Computed properties of CaPtAl4Ge2 (R-3m)

CaPtAl4Ge2 was modelled from CaAuAl4Ge2 (R-3m; itself a constructed crystal) by replacing Au by Cu, then replacing Cu by Pt.

How was it computed?
VASP relaxed the cell in r2SCAN, with PBE PAW potentials (Al, Ca_sv, Ge_d, Pt), a 500 eV cutoff, Gaussian smearing of 0.1 eV. A copy was also relaxed with PBEsol (VASP), the machine-learned potential PET-OMat-S and BEEF-vdW (VASP).

Computing times, on virtual CPUs of a shared Intel Xeon server
Method | k-points | One run
r2SCAN (VASP) | 11×11×11 | 3.7 min on 8 CPUs
PBEsol (VASP) | 11×11×11 | 3.2 min on 2 CPUs
BEEF-vdW (VASP) | 11×11×11 | 4.3 min on 2 CPUs
PET-OMat-S | n/a | under 1 s on 1 CPU
One run is the wall time to compute the 8-atom cell from scratch, at fixed geometry with those k-points, plus any analysis of its bands, orbitals and charges, which differs between methods.

BEEF-vdW is a GGA with nonlocal correlation for dispersion forces, fitted with surface chemistry in mind. The density of states is a broadened average over interpolated bands, and can be 20% or more from the value at the Fermi level itself.

Where are the atoms?
The crystal is trigonal (R-3m). Its primitive cell in POSCAR format:
CaPtAl4Ge2
1.0
4.1451 0 0
-2.0725 -3.5897 0
0 2.3932 -10.665
Al Ca Ge Pt
4 1 2 1
Direct
0.8063 0.6126 0.4189
0.1937 0.3874 0.5811
0.5799 0.1599 0.7398
0.4201 0.8401 0.2602
0 0 0
0.7254 0.4509 0.1763
0.2746 0.5491 0.8237
0.5 0 0.5

What is known of its stability?
At 0 K, PET-OMat-S finds no imaginary vibration in a supercell of 32 atoms.

What does the calculation predict?
Formation energy (eV/atom): r2SCAN gives −0.680, PBEsol gives −0.601, PET-OMat-S gives −0.597, BEEF-vdW gives −0.553
Volume per atom (Å³): r2SCAN gives 19.84, PBEsol gives 19.61, PET-OMat-S gives 20.28, BEEF-vdW gives 20.39
Bulk modulus (GPa): PET-OMat-S gives 67
Density of states at E_F (states/eV per atom): r2SCAN gives 0.30, PBEsol gives 0.32, BEEF-vdW gives 0.30

It has no band gap in r2SCAN, and the states at the Fermi level are mainly Ge p and Pt p.